Relaxed surfaces of Ge3Bi2Te6 (R-3m)

Miller indices refer to the conventional cell with roughly a = 4.3 Å, c = 62.4 Å. A slab's termination, or an adsorbate's site, needn't be the most stable one. Unless it was free, the lattice is the bulk crystal's, which may come from another functional.

A (0001) slab (2 Bi, 3 Ge and 6 Te atoms), relaxed in r2SCAN+rVV10 with the first 5 atoms held:
11
Lattice="4.2816 0 0 -2.1408 3.7079 0 0 0 32.3094" pbc="T T F"
Ge 0 0 12.777
Te 2.141 1.236 14.471
Ge 0 2.472 16.155
Te 0 0 17.838
Ge 2.141 1.236 19.532
Te 0 0 7.242
Bi 2.141 1.236 8.997
Te 0 2.472 11.132
Te 0 2.472 21.178
Bi 0 0 23.312
Te 2.141 1.236 25.067
